Relaxed point defects in InSc3O10Ba6Se4Cu4 (Amm2)

Each is one defect in a periodic cell, named by the atoms that it adds and removes. Nearby atoms may have rearranged, and its site needn't be the most stable one. Unless it was free, the lattice is the bulk crystal's, which may come from another functional.

Sc in place of one Se atom (Ba24Cu16In4O40Sc13Se15, charge -2, atomic moments summing to 0.6 μB), loosely relaxed in r2SCAN:
112
Lattice="11.845 0 0 0 11.8451 0 5.9225 -2.9613 13.954" pbc="T T T"
Ba 11.841 2.876 0.036
Ba 2.868 -0.009 0.1
Ba 8.961 -0.007 0.05
O 11.867 -0.005 0.096
Ba 11.831 8.945 0.056
Sc 8.845 3.001 1.896
Sc 2.998 8.84 1.944
In 5.905 0.026 2.028
Sc 3.002 2.993 1.963
In 5.933 5.933 2.02
In 11.864 5.905 2.001
Sc 8.861 8.857 1.963
O 10.271 10.272 2.039
O 1.561 1.555 2.116
O 10.243 1.551 2.092
O 1.55 10.241 2.119
O 10.33 4.431 2.187
O 10.367 7.406 2.243
O 4.43 10.332 2.206
O 7.404 10.366 2.234
O 4.432 1.531 2.308
O 7.391 1.547 2.274
O 1.535 4.435 2.262
O 4.442 4.443 2.325
O 7.412 4.434 2.286
O 1.541 7.382 2.283
O 4.436 7.41 2.308
O 7.413 7.42 2.308
In 11.791 -0.055 2.427
Ba 11.819 2.9 3.827
Ba 2.893 -0.017 3.861
Ba 8.814 0.091 3.891
Ba 11.927 8.808 3.899
Ba 5.916 3.004 4.033
Ba 2.999 5.906 4.038
Ba 8.902 5.883 3.967
Ba 5.891 8.903 3.981
Se 8.92 8.918 5.179
Se 5.855 0.047 5.598
Se 11.891 5.871 5.607
Se 6.032 6.047 5.64
Se 3.002 8.887 5.624
Se 8.867 3.009 5.652
Se 3.061 3.059 5.729
Sc 11.362 -0.473 6.141
Cu 13.148 1.313 6.441
Cu 12.843 3.839 6.735
Cu 13.82 -0.95 6.799
Cu 3.826 1.012 6.79
Cu 10.877 1.998 6.775
Cu 7.335 1.508 6.988
Cu 7.317 4.407 6.978
Cu 4.404 7.373 6.99
Cu 13.404 7.37 6.985
Cu 7.738 7.733 6.993
Cu 4.481 -1.494 7.067
Cu 7.22 -1.413 7.059
Cu 10.346 4.514 7.061
Cu 4.584 4.601 7.053
Cu 10.403 7.231 7.051
Cu 9.644 9.642 7.244
Se 8.987 -0.032 8.123
Se 11.826 8.996 8.108
Se 5.949 2.965 8.431
Se 8.821 5.959 8.393
Se 14.828 5.966 8.434
Se 5.963 8.835 8.383
Se 14.994 -0.088 8.814
Se 11.785 3.139 8.777
Ba 11.885 0.046 9.91
Ba 14.83 2.987 9.899
Ba 6.027 -0.014 10.044
Ba 8.875 2.974 9.961
Ba 5.931 5.947 10.017
Ba 11.86 6.017 9.98
Ba 14.854 8.852 10.041
Ba 8.862 8.882 10.147
O 13.33 -1.464 11.641
O 10.4 -1.434 11.632
O 7.462 1.488 11.687
O 10.38 1.491 11.657
O 13.353 1.51 11.661
O 16.321 1.494 11.702
O 16.289 4.442 11.677
O 7.433 4.451 11.655
O 10.368 4.48 11.7
O 13.339 4.475 11.669
O 10.379 7.423 11.714
O 13.329 7.427 11.716
O 7.439 -1.475 11.8
O 16.328 -1.489 11.809
O 7.406 7.399 11.776
O 16.303 7.404 11.787
Sc 14.833 0.012 11.89
Sc 5.943 2.967 11.937
Sc 11.86 2.997 11.886
Sc 8.936 0.022 11.988
Sc 8.896 5.911 11.969
Sc 14.808 5.914 11.958
Sc 11.861 8.93 11.984
Sc 5.927 8.88 12.109
Ba 14.83 2.963 13.849
O 11.841 -2.876 13.91
Ba 11.883 0.039 13.878
O 9.004 0.07 13.943
O 14.723 0.064 13.882
O 5.978 2.988 13.881
Ba 8.895 2.968 13.904
O 11.853 2.978 13.873
O 8.94 5.834 13.931
O 14.726 5.829 13.926
Ba 11.861 5.939 13.901

Sc in place of one Se atom (Ba24Cu16In4O40Sc13Se15, charge -4, atomic moments summing to 0.6 μB), loosely relaxed in r2SCAN:
112
Lattice="11.845 0 0 0 11.8451 0 5.9225 -2.9613 13.954" pbc="T T T"
Ba 2.9 -0.001 0.027
Ba 11.839 2.884 0.011
Ba 8.962 -0.001 0.061
Ba 11.834 8.955 0.108
O 11.863 11.804 0.08
Sc 3.033 3.016 1.901
Sc 8.824 2.981 1.897
In 5.946 0.002 2.002
O 1.603 1.596 2.044
O 10.262 1.577 2.043
In 5.91 5.906 2.015
In 11.836 5.947 2.022
Sc 2.978 8.834 1.953
Sc 8.835 8.833 1.977
O 1.574 10.259 2.102
O 10.253 10.254 2.12
O 4.476 1.536 2.214
O 1.543 4.479 2.171
O 10.304 4.456 2.173
O 4.453 10.316 2.19
O 7.428 1.497 2.307
O 4.434 4.443 2.349
O 7.402 4.42 2.3
O 1.492 7.426 2.335
O 4.42 7.401 2.304
O 7.389 7.394 2.295
O 10.326 7.416 2.344
O 7.408 10.326 2.303
In 11.826 -0.02 2.352
Ba 2.976 0.016 3.791
Ba 11.852 2.98 3.75
Ba 8.881 -0.014 4.01
Ba 5.94 2.952 4.03
Ba 2.948 5.937 4.039
Ba 8.873 5.882 4.01
Ba 5.891 8.88 4.009
Ba 11.813 8.879 4.032
Sc 11.806 -0.054 5.509
Se 5.911 5.926 5.523
Se 5.915 0.02 5.628
Se 3.122 3.137 5.628
Se 11.867 5.929 5.635
Se 8.711 8.717 5.6
Se 8.823 3.002 5.71
Se 3.002 8.867 5.681
Cu 13.373 1.545 6.54
Cu 10.978 2.129 6.635
Cu 13.993 -0.83 6.708
Cu 3.924 0.975 6.736
Cu 12.762 3.901 6.7
Cu 10.225 10.309 6.796
Cu 7.432 -1.455 7.011
Cu 7.292 4.516 7.049
Cu 10.319 4.558 7.033
Cu 7.28 7.293 7.032
Cu 4.49 7.354 7.038
Cu 10.355 7.455 7.019
Cu 7.411 1.432 7.081
Cu 4.558 4.564 7.075
Cu 13.339 7.437 7.081
Cu 4.569 10.332 7.069
Se 5.924 2.962 8.426
Se 8.853 5.936 8.445
Se 14.831 5.943 8.426
Se 8.796 -0.058 8.507
Se 11.808 8.813 8.459
Se 5.941 8.858 8.456
Se 11.792 3.063 8.84
Se 14.96 -0.087 8.877
Ba 11.84 -0.033 9.783
Ba 8.836 2.956 9.945
Ba 14.827 2.974 9.913
Ba 5.911 5.929 10.035
Ba 11.844 5.961 9.991
Ba 14.825 8.827 10.018
Ba 8.877 8.866 10.01
Ba 5.965 -0.017 10.07
O 13.311 -1.485 11.645
O 10.368 1.463 11.623
O 10.378 -1.479 11.651
O 13.326 1.479 11.671
O 7.406 4.441 11.665
O 10.342 4.448 11.732
O 13.333 4.444 11.712
O 16.266 4.436 11.663
O 10.354 7.387 11.743
O 13.329 7.378 11.72
O 7.417 -1.499 11.816
O 16.306 -1.508 11.849
O 7.414 1.494 11.753
O 16.293 1.495 11.761
O 7.404 7.394 11.752
O 16.291 7.383 11.794
Sc 8.916 0.002 11.912
Sc 14.797 -0.009 11.878
Sc 11.839 2.953 11.868
Sc 11.855 8.883 11.927
Sc 5.914 2.979 11.964
Sc 8.876 5.902 11.968
Sc 14.798 5.9 11.978
Sc 5.924 8.863 12.087
Ba 11.86 -0.004 13.778
Ba 14.783 2.926 13.844
O 11.89 -2.941 13.88
O 14.673 0.046 13.884
O 9.03 0.092 13.885
O 11.819 2.934 13.871
Ba 8.883 2.95 13.86
O 5.915 3.075 13.905
O 8.906 5.812 13.936
O 14.737 5.818 13.95
Ba 11.83 5.902 13.879

Sc in place of one Ba atom (Ba23Cu16In4O40Sc13Se16, charge +1), relaxed in r2SCAN:
112
Lattice="11.845 0 0 0 11.8451 0 5.9225 -2.9613 13.954" pbc="T T T"
Ba 5.952 2.929 0.018
Ba 11.82 2.933 0.02
Ba 5.951 8.913 0.022
Ba 11.821 8.91 0.026
Ba 2.96 5.924 0.204
In 5.92 -0.001 2.044
In 11.846 -0.001 2.047
Sc 2.962 2.959 1.959
Sc 8.885 2.962 1.971
In 5.922 5.925 2.031
In 11.843 5.925 2.033
Sc 2.963 8.888 1.969
Sc 8.885 8.886 1.971
O 1.51 1.508 2.248
O 4.414 1.509 2.25
O 7.42 1.512 2.249
O 10.347 1.511 2.249
O 7.423 4.422 2.233
O 10.342 4.423 2.238
O 7.423 7.429 2.245
O 10.343 7.428 2.248
O 1.513 4.425 2.275
O 4.408 4.425 2.276
O 1.512 7.422 2.278
O 4.412 7.423 2.279
O 1.507 10.337 2.251
O 4.415 10.338 2.254
O 7.42 10.334 2.258
O 10.345 10.335 2.258
Ba 2.959 -0.001 4.017
Ba 8.884 0.001 3.995
Ba 5.919 2.97 4.003
Ba 11.847 2.962 4.002
Ba 8.879 5.924 3.996
Ba 5.919 8.879 4.024
Ba 11.849 8.881 4.021
Ba 2.963 5.924 4.061
Se 8.89 2.964 5.521
Se 5.939 0.021 5.604
Se 11.824 0.001 5.6
Se 2.951 2.952 5.615
Se 5.939 5.911 5.615
Se 11.82 5.91 5.613
Se 2.962 8.892 5.592
Se 8.876 8.886 5.598
Cu 4.459 -1.477 6.989
Cu 13.325 -1.471 6.991
Cu 7.477 -1.385 6.995
Cu 10.294 -1.432 7.011
Cu 10.297 1.542 7.017
Cu 13.246 1.511 7.011
Cu 4.522 1.56 6.989
Cu 4.523 4.352 7.008
Cu 7.47 4.385 7.015
Cu 13.232 4.356 6.99
Cu 7.485 7.333 7.015
Cu 10.27 7.328 6.989
Cu 4.444 7.416 6.987
Cu 13.323 7.401 6.989
Cu 7.481 1.561 7.054
Cu 10.285 4.366 7.057
Se 14.806 5.891 8.336
Se 14.818 0.019 8.355
Se 5.959 8.885 8.354
Se 11.817 8.874 8.351
Se 8.894 0.07 8.453
Se 11.773 2.948 8.455
Se 6.005 2.963 8.46
Se 8.88 5.845 8.463
Ba 5.928 0 9.925
Ba 11.849 0 9.922
Ba 14.805 2.956 9.945
Ba 5.926 5.924 9.92
Ba 11.842 5.913 9.921
Ba 8.88 8.88 9.949
Ba 14.811 8.881 9.94
Sc 8.883 2.959 10.668
O 7.541 1.611 11.494
O 10.23 1.61 11.487
O 7.54 4.308 11.492
O 10.228 4.307 11.491
O 13.331 -1.482 11.676
O 16.285 -1.481 11.679
O 7.402 -1.441 11.686
O 10.369 -1.445 11.682
O 13.295 1.469 11.69
O 16.321 1.47 11.688
O 13.295 4.449 11.684
O 16.319 4.449 11.683
O 7.4 7.36 11.691
O 10.369 7.36 11.683
O 13.331 7.398 11.673
O 16.285 7.399 11.676
Sc 8.888 -0.017 11.917
Sc 14.807 -0.015 11.945
Sc 5.907 2.96 11.916
Sc 11.862 2.959 11.911
Sc 8.885 5.935 11.919
Sc 14.807 5.933 11.948
Sc 5.91 8.88 11.942
Sc 11.86 8.879 11.94
O 14.809 -0.002 13.931
O 8.889 0.062 13.907
O 6 2.966 13.87
O 11.766 2.964 13.867
Ba 14.805 2.959 13.945
O 8.887 5.858 13.912
O 14.808 5.922 13.934
O 5.928 8.883 13.895
Ba 8.884 8.883 13.948
O 11.839 8.881 13.893
Ba 14.805 8.883 13.925

Sc in place of one Cu atom (Ba24Cu15In4O40Sc13Se16, charge +2), relaxed in r2SCAN:
112
Lattice="11.845 0 0 0 11.8451 0 5.9225 -2.9613 13.954" pbc="T T T"
Ba 8.884 5.928 0.001
Sc 2.958 8.878 1.947
In 5.927 0.004 2.023
In 11.846 0.003 2.014
Sc 2.957 2.961 1.957
Sc 8.879 2.957 1.954
In 5.918 5.92 2.036
In 11.852 5.928 2.024
Sc 8.889 8.893 1.968
O 10.336 4.422 2.238
O 7.429 7.429 2.25
O 4.42 10.339 2.235
O 1.503 1.507 2.3
O 4.42 1.51 2.276
O 7.426 1.51 2.275
O 10.338 1.504 2.278
O 1.507 4.419 2.287
O 4.413 4.411 2.284
O 7.427 4.415 2.257
O 1.507 7.429 2.271
O 4.415 7.428 2.258
O 10.344 7.428 2.255
O 1.503 10.341 2.269
O 7.429 10.346 2.267
O 10.346 10.348 2.288
Ba 2.993 -0.032 3.91
Ba 11.81 2.994 3.916
Ba 8.867 0 3.974
Ba 5.943 2.967 3.975
Ba 2.965 5.944 3.971
Ba 8.883 5.925 3.959
Ba 5.924 8.885 3.958
Ba 11.845 8.868 3.967
Se 5.942 5.94 5.546
Se 8.868 8.869 5.544
Se 5.921 0.005 5.576
Se 11.811 -0.038 5.632
Se 2.993 3.001 5.628
Se 8.882 2.963 5.576
Se 11.841 5.928 5.577
Se 2.965 8.886 5.577
Cu 10.23 4.574 6.899
Cu 4.582 10.236 6.901
Cu 4.503 1.479 6.98
Cu 7.408 1.483 6.984
Cu 10.293 1.489 6.972
Sc 13.326 1.483 6.973
Cu 7.406 4.49 6.974
Cu 13.315 4.522 6.977
Cu 4.473 7.405 6.969
Cu 7.414 7.4 6.98
Cu 10.319 7.403 6.977
Cu 13.332 7.403 6.983
Cu 7.405 10.334 6.97
Cu 13.333 10.289 6.979
Cu 4.584 4.598 7.067
Cu 10.208 10.208 7.074
Se 14.84 -0.035 8.332
Se 11.809 2.997 8.332
Se 8.883 0.002 8.366
Se 5.922 2.962 8.363
Se 8.874 5.933 8.406
Se 14.803 5.923 8.369
Se 5.941 8.869 8.392
Se 11.846 8.879 8.367
Ba 5.941 -0.005 9.981
Ba 11.804 -0.038 10.042
Ba 8.864 2.962 9.986
Ba 14.841 2.997 10.048
Ba 5.923 5.924 9.993
Ba 11.841 5.938 9.993
Ba 8.88 8.879 9.991
Ba 14.811 8.862 9.984
O 13.331 -1.481 11.647
O 13.326 1.474 11.643
O 7.404 -1.476 11.672
O 10.354 -1.485 11.691
O 16.28 -1.474 11.653
O 7.404 1.472 11.667
O 10.358 1.476 11.663
O 16.285 1.471 11.665
O 7.406 4.438 11.667
O 10.365 4.435 11.657
O 13.326 4.443 11.669
O 16.287 4.448 11.694
O 7.407 7.399 11.684
O 10.363 7.399 11.684
O 13.33 7.399 11.671
O 16.28 7.399 11.677
Sc 8.885 5.912 11.946
Sc 5.917 8.883 11.941
Sc 8.876 0 11.96
Sc 14.8 -0.004 11.956
Sc 5.928 2.957 11.953
Sc 11.844 2.956 11.961
Sc 14.802 5.926 11.967
Sc 11.851 8.877 11.952
O 5.919 -2.945 13.889
O 11.863 -2.946 13.896
Ba 5.917 0 13.896
O 8.872 0.001 13.938
Ba 11.84 -0.003 13.945
O 14.795 -0.013 13.932
O 11.841 2.949 13.903
O 5.942 2.953 13.896
Ba 8.885 2.961 13.921
Ba 5.924 5.922 13.91
O 8.877 5.905 13.926
Ba 11.845 5.919 13.936
O 14.807 5.936 13.943
Ba 8.886 8.873 13.889
Ba 14.807 8.88 13.92

Sc in place of one Cu atom (Ba24Cu15In4O40Sc13Se16, charge +1, atomic moments summing to 0.7 μB), relaxed in r2SCAN:
112
Lattice="11.845 0 0 0 11.8451 0 5.9225 -2.9613 13.954" pbc="T T T"
In 5.921 0.005 2.029
In 11.842 0 2.029
Sc 2.963 2.967 1.964
Sc 8.884 2.958 1.96
In 5.92 5.924 2.03
In 11.848 5.923 2.028
Sc 2.957 8.886 1.957
Sc 8.884 8.888 1.965
O 7.426 7.428 2.25
O 4.413 10.346 2.25
O 1.504 1.508 2.29
O 4.418 1.511 2.271
O 7.427 1.508 2.27
O 10.34 1.505 2.27
O 1.506 4.418 2.277
O 4.418 4.419 2.273
O 7.429 4.418 2.253
O 10.342 4.415 2.252
O 1.504 7.43 2.266
O 4.416 7.432 2.256
O 10.339 7.425 2.253
O 1.502 10.343 2.264
O 7.424 10.343 2.261
O 10.338 10.342 2.27
Ba 2.967 -0.007 3.954
Ba 8.868 -0.007 3.979
Ba 5.939 2.972 3.98
Ba 11.836 2.97 3.958
Ba 2.97 5.941 3.977
Ba 8.882 5.924 3.967
Ba 5.922 8.884 3.968
Ba 11.837 8.87 3.974
Se 5.956 5.951 5.549
Se 8.858 8.861 5.547
Se 11.762 -0.09 5.623
Se 5.924 -0.002 5.568
Se 3.047 3.046 5.619
Se 8.877 2.963 5.567
Se 11.839 5.932 5.568
Se 2.968 8.88 5.567
Cu 10.231 4.571 6.914
Cu 4.57 10.241 6.932
Cu 4.514 1.48 6.983
Cu 7.407 1.48 6.983
Cu 10.291 1.481 6.969
Sc 13.327 1.483 6.974
Cu 7.409 4.48 6.976
Cu 13.333 4.529 6.972
Cu 4.562 4.557 7.001
Cu 4.474 7.408 6.97
Cu 7.416 7.4 6.982
Cu 10.321 7.402 6.978
Cu 13.335 7.401 6.983
Cu 10.242 10.241 7.02
Cu 7.404 10.338 6.973
Cu 13.325 10.282 6.979
Se 14.886 -0.086 8.329
Se 11.761 3.05 8.32
Se 8.878 -0.003 8.372
Se 5.931 2.964 8.372
Se 8.863 5.943 8.411
Se 14.819 5.928 8.372
Se 5.953 8.861 8.4
Se 11.84 8.869 8.373
Ba 5.941 -0.01 9.979
Ba 11.826 -0.015 10.003
Ba 8.868 2.962 9.979
Ba 14.819 2.976 10.008
Ba 5.919 5.924 9.986
Ba 11.841 5.936 9.983
Ba 8.882 8.886 9.986
Ba 14.815 8.863 9.98
O 13.327 1.474 11.646
O 7.409 -1.478 11.683
O 10.363 -1.475 11.682
O 13.33 -1.478 11.651
O 16.283 -1.478 11.669
O 7.405 1.474 11.676
O 10.36 1.476 11.663
O 16.283 1.472 11.664
O 7.402 4.441 11.674
O 10.36 4.441 11.667
O 13.325 4.442 11.667
O 16.279 4.44 11.683
O 7.405 7.399 11.688
O 10.361 7.403 11.686
O 13.328 7.399 11.677
O 16.282 7.396 11.686
Sc 5.92 8.882 11.949
Sc 8.881 0.001 11.96
Sc 14.804 -0.006 11.954
Sc 5.922 2.956 11.951
Sc 11.841 2.96 11.95
Sc 8.882 5.917 11.951
Sc 14.8 5.921 11.961
Sc 11.849 8.882 11.951
O 5.92 -2.95 13.898
O 11.858 -2.946 13.897
Ba 5.921 -0.002 13.916
O 8.882 0.004 13.94
Ba 11.844 -0.002 13.94
O 14.798 -0.009 13.932
O 5.93 2.955 13.896
Ba 8.88 2.966 13.924
O 11.843 2.954 13.895
Ba 14.807 2.963 13.943
Ba 5.922 5.92 13.922
O 8.879 5.911 13.932
Ba 11.841 5.924 13.931
O 14.801 5.924 13.939
Ba 8.883 8.878 13.913
Ba 14.805 8.879 13.927

In in place of one O atom (Ba24Cu16In5O39Sc12Se16, charge +1), loosely relaxed in r2SCAN:
112
Lattice="11.845 0 0 0 11.8451 0 5.9225 -2.9613 13.954" pbc="T T T"
Ba 9.025 0.072 0.043
O 8.973 9.004 0.033
Ba 11.872 8.964 0.115
In 0.703 1.157 1.471
O 10.414 1.691 1.844
Sc 3.039 3.066 1.847
Sc 8.885 3.025 1.857
In 5.917 0.021 1.98
In 5.919 5.931 2.009
In 11.846 5.858 1.952
Sc 2.976 8.851 1.996
Sc 8.88 8.873 2.027
O 4.322 1.481 2.244
O 7.45 1.511 2.232
O 1.535 7.299 2.193
O 7.422 7.438 2.238
O 10.345 7.381 2.23
O 1.467 4.308 2.31
O 4.418 4.438 2.299
O 7.4 4.436 2.275
O 10.306 4.46 2.316
O 4.426 7.419 2.285
O 4.421 10.348 2.25
O 7.417 10.361 2.284
O 1.52 10.064 2.703
O 10.271 10.181 2.72
In 11.815 -0.431 3.339
Ba 5.918 2.943 3.953
Ba 2.943 5.872 3.994
Ba 8.853 5.896 3.987
Ba 5.918 8.864 3.991
Ba 3.085 -0.099 4.089
Ba 8.725 -0.001 4.066
Ba 11.734 2.992 4.064
Ba 11.838 8.463 4.156
Se 2.922 2.881 5.481
Se 8.813 2.935 5.57
Se 5.881 5.842 5.559
Se 3.001 8.752 5.605
Se 8.805 8.762 5.623
Se 5.892 -0.039 5.659
Se 11.82 5.77 5.726
Se 11.798 -0.171 6.038
Cu 7.476 -1.481 6.996
Cu 7.329 1.491 6.995
Cu 4.459 1.594 6.98
Cu 10.292 1.646 7.048
Cu 13.398 1.578 7.049
Cu 4.351 4.364 6.973
Cu 10.204 4.383 7.046
Cu 13.492 4.405 6.989
Cu 7.454 4.536 6.979
Cu 7.283 7.305 6.99
Cu 4.566 7.409 6.977
Cu 4.395 10.256 7.046
Cu 10.41 7.406 7.068
Cu 13.273 7.366 7.064
Cu 10.165 10.146 7.071
Cu 13.546 10.174 7.074
Se 14.854 0.035 8.378
Se 8.868 0.05 8.39
Se 5.938 3.036 8.362
Se 11.866 3.014 8.383
Se 8.889 5.968 8.415
Se 14.853 5.956 8.359
Se 5.968 8.917 8.395
Se 11.876 8.863 8.461
Ba 5.934 0.037 9.893
Ba 11.838 0.026 9.86
Ba 8.886 3.012 9.939
Ba 8.899 8.921 9.948
Ba 14.798 3.04 9.952
Ba 11.874 5.932 9.98
Ba 5.934 5.998 9.967
Ba 14.863 8.91 9.986
O 13.34 -1.426 11.613
O 7.396 1.549 11.625
O 10.375 1.525 11.558
O 13.301 1.526 11.573
O 16.273 1.56 11.558
O 16.282 4.52 11.643
O 7.457 7.463 11.634
O 7.423 -1.42 11.707
O 10.383 -1.448 11.666
O 16.308 -1.407 11.726
O 7.418 4.505 11.654
O 10.357 4.48 11.698
O 10.395 7.428 11.678
O 13.367 7.431 11.653
O 16.316 7.46 11.664
Sc 14.76 0.069 11.845
O 13.348 4.496 11.761
Sc 8.908 0.069 11.891
Sc 11.843 2.995 11.911
Sc 5.918 3.092 11.853
Sc 8.886 5.962 11.944
Sc 11.924 8.912 11.887
Sc 14.851 6.001 11.991
Sc 5.968 8.917 11.972
Ba 5.749 0.332 13.524
Ba 9.096 8.862 13.69
Ba 11.879 0.046 13.793
O 14.72 0.209 13.827
O 5.884 2.988 13.818
Ba 8.896 3.038 13.842
O 11.873 -2.934 13.853
O 9.056 0.22 13.857
O 11.817 2.939 13.87
Ba 14.772 3.058 13.891
O 8.849 6.004 13.947
Ba 11.882 5.959 13.912
O 5.954 8.702 13.924

In in place of one O atom (Ba24Cu16In5O39Sc12Se16, charge +3), loosely relaxed in r2SCAN:
112
Lattice="11.845 0 0 0 11.8451 0 5.9225 -2.9613 13.954" pbc="T T T"
Sc 8.887 2.922 1.92
Sc 3.215 3.101 1.915
In 11.757 -0.23 1.994
In 5.907 0.003 2.02
In 6.007 5.949 2.01
In 11.886 5.86 1.993
Sc 8.87 8.822 1.952
Sc 2.987 8.869 1.952
O 10.291 1.349 2.22
O 10.318 7.261 2.233
O 4.43 7.414 2.241
O 7.439 10.342 2.215
O 4.305 1.469 2.312
O 7.405 1.531 2.255
In 12.214 2.503 2.276
O 4.563 4.441 2.279
O 7.589 4.451 2.265
O 1.505 7.398 2.251
O 4.416 10.343 2.271
O 1.549 10.387 2.32
O 10.682 4.072 2.448
O 1.592 4.367 2.352
O 7.445 7.422 2.351
O 10.326 10.189 2.36
Ba 8.851 -0.039 4.009
Ba 5.989 2.962 4.04
Ba 8.932 5.899 4.035
Ba 2.99 5.957 4.021
Ba 11.849 8.8 4.027
Ba 5.931 8.894 3.982
Ba 2.971 -0.033 4.071
Ba 11.722 3.135 5.061
Se 5.9 -0.007 5.592
Se 11.837 -0.04 5.63
Se 3.007 2.976 5.616
Se 5.922 5.951 5.579
Se 2.978 8.891 5.562
Se 8.859 8.886 5.586
Se 8.764 2.963 5.794
Se 11.863 6.06 5.81
Cu 4.458 1.503 6.985
Cu 4.497 4.483 7.026
Cu 4.451 7.439 6.983
Cu 7.41 7.409 6.986
Cu 4.477 10.273 6.976
Cu 7.367 10.347 6.971
Cu 10.352 10.292 7.007
Cu 13.322 10.288 6.996
Cu 10.222 1.247 7.051
Cu 13.465 1.345 7.057
Cu 7.35 1.362 7.053
Cu 7.341 4.595 7.056
Cu 13.59 4.58 7.076
Cu 10.156 4.678 7.141
Cu 10.234 7.488 7.064
Cu 13.464 7.5 7.072
Se 11.853 2.977 8.26
Se 8.851 -0.077 8.449
Se 14.851 -0.062 8.38
Se 5.928 2.972 8.405
Se 5.938 8.863 8.389
Se 11.848 8.887 8.43
Se 8.813 6.004 8.532
Se 14.885 5.983 8.467
Ba 5.919 -0.024 9.812
Ba 11.851 0.007 9.921
Ba 8.9 2.957 9.924
Ba 14.811 2.96 9.927
Ba 5.918 5.931 9.973
Ba 11.86 5.931 9.958
Ba 8.879 8.899 9.976
Ba 14.817 8.886 9.975
O 16.299 -1.471 11.639
O 7.408 1.464 11.597
O 13.332 1.475 11.645
O 16.294 1.467 11.595
O 13.345 4.437 11.643
O 7.404 -1.472 11.678
O 10.376 -1.462 11.671
O 13.329 -1.468 11.685
O 10.376 1.489 11.658
O 7.419 4.434 11.7
O 10.369 4.443 11.677
O 16.297 4.435 11.701
O 7.411 7.394 11.682
O 10.363 7.412 11.701
O 13.33 7.403 11.708
O 16.282 7.394 11.684
Sc 8.927 0.008 11.906
Sc 14.778 -0.004 11.882
Sc 5.939 2.986 11.875
Sc 11.861 2.978 11.924
Sc 8.899 5.928 11.924
Sc 14.803 5.918 11.935
Sc 5.926 8.837 11.925
Sc 11.847 8.884 11.928
Ba 5.88 0.06 13.306
Ba 11.919 0.001 13.791
Ba 8.924 3.024 13.821
Ba 14.81 2.98 13.82
Ba 5.931 5.838 13.845
Ba 8.922 8.847 13.832
O 11.823 -2.915 13.888
O 8.913 0.03 13.924
O 14.85 0.032 13.895
O 5.942 2.851 13.856
O 11.902 2.961 13.879
O 8.882 5.926 13.924
Ba 11.846 5.95 13.905
O 14.81 5.881 13.926
O 5.93 8.821 13.889
Ba 14.769 8.848 13.868

In in place of one O atom (Ba24Cu16In5O39Sc12Se16, charge -1), loosely relaxed in r2SCAN:
112
Lattice="11.845 0 0 0 11.8451 0 5.9225 -2.9613 13.954" pbc="T T T"
Sc 3.284 3.273 1.843
Sc 8.895 2.987 1.932
Sc 2.986 8.895 1.935
Sc 8.854 8.853 1.927
In 11.581 -0.246 2.013
In 5.883 0.025 1.981
In 11.872 5.879 1.987
In 5.968 5.965 2.023
In 1.499 1.508 2.237
O 7.394 1.521 2.161
O 4.493 1.612 2.194
O 1.596 4.465 2.209
O 1.529 7.385 2.169
O 10.348 7.393 2.182
O 7.385 10.34 2.181
O 10.364 4.427 2.327
O 7.461 4.456 2.275
O 7.44 7.437 2.311
O 4.464 7.466 2.27
O 4.418 10.374 2.327
O 10.171 1.569 2.448
O 1.551 10.178 2.395
O 10.191 10.203 2.539
O 4.563 4.571 2.618
Ba 8.82 0.024 4.027
Ba 5.976 2.943 4.035
Ba 8.904 5.924 3.991
Ba 2.94 5.969 4.04
Ba 11.865 8.83 4.018
Ba 5.923 8.907 3.992
Ba 3.056 -0.167 4.255
Ba 11.671 3.058 4.263
Se 2.993 2.97 5.624
Se 5.929 5.932 5.645
Se 5.939 -0.004 5.699
Se 11.811 -0.03 5.745
Se 8.824 2.982 5.738
Se 11.827 5.95 5.687
Se 2.964 8.826 5.728
Se 8.869 8.877 5.653
Cu 10.282 1.407 7.035
Cu 13.38 1.498 7.009
Cu 4.437 4.397 7.006
Cu 7.375 4.522 7.044
Cu 13.419 4.455 7.006
Cu 4.507 7.384 7.04
Cu 7.395 7.405 6.999
Cu 10.318 7.42 7.048
Cu 7.408 10.333 7.045
Cu 10.335 10.348 7.042
Cu 13.224 10.278 7.028
Cu 7.396 1.446 7.065
Cu 4.459 1.574 7.051
Cu 10.277 4.544 7.063
Cu 13.276 7.398 7.065
Cu 4.514 10.274 7.057
Se 11.844 2.984 8.348
Se 14.842 -0.023 8.379
Se 14.816 5.926 8.429
Se 8.852 -0.02 8.479
Se 5.942 2.967 8.476
Se 8.864 5.96 8.483
Se 11.806 8.849 8.497
Se 5.946 8.867 8.466
Ba 11.873 0.015 9.894
Ba 8.9 2.978 9.92
Ba 14.793 2.962 9.935
Ba 5.921 5.912 9.942
Ba 14.799 8.889 9.923
Ba 5.942 -0.031 9.965
Ba 11.858 5.897 9.951
Ba 8.846 8.918 9.988
O 10.411 1.516 11.456
O 16.249 7.371 11.457
O 10.377 -1.458 11.65
O 16.297 1.474 11.58
O 10.361 7.408 11.593
O 13.335 -1.471 11.692
O 16.286 -1.489 11.655
O 7.425 1.486 11.653
O 13.346 1.475 11.659
O 7.418 4.445 11.706
O 13.334 4.44 11.675
O 16.286 4.431 11.669
O 10.368 4.451 11.678
O 7.396 7.397 11.675
O 13.322 7.399 11.673
O 7.411 -1.473 11.874
Sc 14.831 0.004 11.893
Sc 8.958 0.07 11.927
Sc 5.925 2.958 11.873
Sc 11.851 2.956 11.92
Sc 8.895 5.941 11.896
Sc 14.819 5.93 11.897
Sc 11.844 8.88 11.867
Sc 5.851 8.812 11.966
Ba 5.891 0.074 13.741
Ba 11.971 -0.032 13.822
O 9.298 0.419 13.828
O 5.873 2.892 13.833
Ba 8.862 3.088 13.833
O 17.32 8.448 13.826
Ba 8.956 8.837 13.755
O 11.777 8.832 13.828
O 14.882 0.051 13.88
O 11.824 2.925 13.882
Ba 14.835 2.968 13.881
Ba 5.941 5.813 13.894
Ba 11.852 5.945 13.884
O 14.836 5.948 13.891
O 8.943 5.989 13.885
Ba 14.688 8.892 13.878
